Relaxed structures from a DFT study of a neutral P atom on As's site in clean GaAs(001)-c(4×4)β

They can include metastable forms and reference structures, such as a clean host or a free molecule. Learned potentials proposed many of the starting structures, and made any amorphous part.

A slab (As61Ga48H12P), relaxed in r2SCAN+rVV10 with the first 28 atoms held:
122
Lattice="11.2954 0 0 0 11.2954 0 0 0 32.5" pbc="T T F"
H 3.413 0.589 6
H 9.061 0.589 6
H 5.058 2.235 6
H 10.706 2.235 6
H 0.589 3.413 6
H 6.237 3.413 6
H 3.413 6.237 6
H 9.061 6.237 6
H 5.058 7.882 6
H 10.706 7.882 6
H 0.589 9.061 6
H 6.237 9.061 6
As 4.236 1.412 6.994
As 9.883 1.412 6.994
As 1.412 4.236 6.994
As 7.06 4.236 6.994
As 4.236 7.06 6.994
As 9.883 7.06 6.994
As 1.412 9.883 6.994
As 7.06 9.883 6.994
Ga 0 0 8.406
Ga 5.648 0 8.406
Ga 2.824 2.824 8.406
Ga 8.472 2.824 8.406
Ga 0 5.648 8.406
Ga 5.648 5.648 8.406
Ga 2.824 8.472 8.406
Ga 8.472 8.472 8.406
As 1.422 1.374 9.821
As 7.07 1.373 9.818
As 4.197 4.246 9.819
As 9.844 4.246 9.813
As 1.423 7.021 9.817
As 7.07 7.021 9.819
As 4.197 9.896 9.813
As 9.845 9.894 9.819
Ga 5.609 2.785 11.2
Ga 11.249 2.786 11.197
Ga 5.61 8.441 11.194
Ga 11.259 8.433 11.198
Ga 2.747 5.574 11.265
Ga 8.396 5.566 11.26
Ga 2.757 11.222 11.263
Ga 8.397 11.222 11.266
As 4.201 1.36 12.627
As 9.827 1.374 12.627
As 4.196 7.02 12.612
As 9.833 7.009 12.612
As 1.338 4.167 12.66
As 6.998 4.162 12.667
As 1.352 9.819 12.66
As 6.987 9.825 12.667
Ga 2.774 2.757 14.041
Ga 5.591 5.607 14.04
Ga 11.216 5.591 14.048
Ga 2.796 8.421 14.048
Ga 8.421 8.406 14.04
Ga 11.238 11.256 14.04
Ga 8.394 2.737 14.084
Ga 5.617 11.276 14.084
P 7.008 1.356 15.432
As 4.191 4.175 15.431
As 1.361 7.003 15.431
As 9.814 9.845 15.431
As 1.362 1.355 15.464
As 9.812 4.177 15.483
As 7.009 7.003 15.465
As 4.194 9.842 15.483
Ga 5.626 2.728 16.791
Ga 2.764 5.577 16.834
Ga 11.246 8.434 16.826
Ga 8.384 11.284 16.799
Ga 11.246 2.768 16.885
Ga 8.404 5.6 16.901
Ga 5.606 8.411 16.892
Ga 2.764 11.243 16.894
As 9.818 1.327 18.258
As 4.194 1.392 18.258
As 6.977 4.134 18.256
As 1.389 4.179 18.277
As 4.148 6.979 18.261
As 9.864 7.034 18.261
As 1.323 9.829 18.277
As 7.031 9.874 18.256
Ga 8.413 2.742 19.661
Ga 2.779 2.768 19.726
Ga 5.506 5.501 19.655
Ga 11.268 5.602 19.662
Ga 2.742 8.409 19.662
Ga 8.504 8.51 19.655
Ga 11.231 11.243 19.726
Ga 5.597 11.269 19.661
As 7.005 7.005 20.84
As 9.896 4.115 21.008
As 4.112 9.896 21.007
As 1.357 1.357 21.117
As 7.005 1.357 21.126
As 1.358 7.005 21.129
As 4.147 4.145 21.241
As 9.862 9.866 21.242
Ga 8.415 5.596 22.173
Ga 5.594 8.415 22.172
Ga 8.518 0.148 22.627
Ga 5.491 2.567 22.626
Ga 11.25 2.764 22.567
Ga 2.569 5.489 22.628
Ga 0.146 8.52 22.627
Ga 2.759 11.246 22.568
As 7.066 4.308 23.715
As 9.703 6.945 23.715
As 4.307 7.066 23.715
As 6.943 9.703 23.715
As 4.088 1.266 24.162
As 9.921 1.45 24.163
As 1.267 4.09 24.165
As 1.448 9.919 24.165
As 8.799 3.383 25.235
As 10.63 5.215 25.237
As 6.099 6.1 25.164
As 7.911 7.912 25.165
As 3.381 8.796 25.237
As 5.21 10.628 25.235

A slab (As61Ga48H12P), relaxed in r2SCAN+rVV10 with the first 28 atoms held:
122
Lattice="11.2954 0 0 0 11.2954 0 0 0 32.5" pbc="T T F"
H 3.413 0.589 6
H 9.061 0.589 6
H 5.058 2.235 6
H 10.706 2.235 6
H 0.589 3.413 6
H 6.237 3.413 6
H 3.413 6.237 6
H 9.061 6.237 6
H 5.058 7.882 6
H 10.706 7.882 6
H 0.589 9.061 6
H 6.237 9.061 6
As 4.236 1.412 6.994
As 9.883 1.412 6.994
As 1.412 4.236 6.994
As 7.06 4.236 6.994
As 4.236 7.06 6.994
As 9.883 7.06 6.994
As 1.412 9.883 6.994
As 7.06 9.883 6.994
Ga 0 0 8.406
Ga 5.648 0 8.406
Ga 2.824 2.824 8.406
Ga 8.472 2.824 8.406
Ga 0 5.648 8.406
Ga 5.648 5.648 8.406
Ga 2.824 8.472 8.406
Ga 8.472 8.472 8.406
As 1.423 1.374 9.814
As 7.07 1.374 9.825
As 4.196 4.246 9.82
As 9.845 4.246 9.812
As 1.422 7.021 9.825
As 7.071 7.021 9.811
As 4.197 9.895 9.812
As 9.845 9.895 9.82
Ga 5.602 2.784 11.207
Ga 11.256 2.787 11.191
Ga 5.61 8.433 11.186
Ga 11.259 8.44 11.206
Ga 2.747 5.567 11.272
Ga 8.397 5.574 11.252
Ga 2.75 11.22 11.257
Ga 8.404 11.224 11.273
As 4.175 1.361 12.628
As 9.853 1.373 12.627
As 4.195 7.019 12.611
As 9.834 7.01 12.612
As 1.338 4.155 12.671
As 6.998 4.173 12.656
As 1.351 9.831 12.671
As 6.988 9.813 12.656
Ga 8.434 2.775 14.048
Ga 5.586 5.603 14.04
Ga 11.221 5.595 14.048
Ga 2.791 8.417 14.048
Ga 8.426 8.41 14.04
Ga 5.578 11.238 14.048
Ga 2.735 2.72 14.078
Ga 11.277 11.293 14.077
As 7.009 1.355 15.432
As 4.168 4.175 15.428
As 1.362 7.003 15.432
As 9.837 9.844 15.428
P 1.361 1.356 15.462
As 9.835 4.178 15.485
As 7.009 7.003 15.464
As 4.171 9.841 15.485
Ga 11.286 2.73 16.846
Ga 5.586 2.766 16.827
Ga 2.759 5.581 16.836
Ga 11.251 8.43 16.827
Ga 8.424 11.246 16.836
Ga 8.408 5.596 16.9
Ga 5.602 8.414 16.891
Ga 2.724 11.281 16.854
As 9.845 1.327 18.259
As 4.167 1.391 18.258
As 6.977 4.147 18.268
As 1.388 4.165 18.266
As 4.149 6.98 18.262
As 9.864 7.034 18.262
As 1.324 9.844 18.265
As 7.031 9.861 18.268
Ga 8.421 2.741 19.651
Ga 2.771 2.768 19.735
Ga 5.508 5.51 19.666
Ga 11.267 5.592 19.652
Ga 2.743 8.419 19.651
Ga 8.502 8.5 19.666
Ga 11.239 11.242 19.735
Ga 5.589 11.27 19.651
As 7.005 7.005 20.857
As 9.897 4.113 21.007
As 4.112 9.899 21.007
As 1.357 1.357 21.13
As 7.005 1.357 21.113
As 1.358 7.005 21.114
As 4.146 4.147 21.243
As 9.863 9.865 21.244
Ga 8.417 5.59 22.178
Ga 5.592 8.421 22.177
Ga 8.514 0.149 22.623
Ga 5.495 2.566 22.622
Ga 11.246 2.764 22.573
Ga 2.566 5.495 22.623
Ga 0.148 8.515 22.622
Ga 2.763 11.246 22.574
As 7.067 4.305 23.719
As 9.705 6.943 23.717
As 4.306 7.068 23.716
As 6.942 9.706 23.719
As 4.094 1.266 24.163
As 9.915 1.449 24.164
As 1.265 4.095 24.164
As 1.449 9.914 24.164
As 8.798 3.383 25.241
As 10.629 5.215 25.242
As 6.098 6.1 25.163
As 7.912 7.912 25.164
As 3.381 8.795 25.241
As 5.212 10.628 25.241
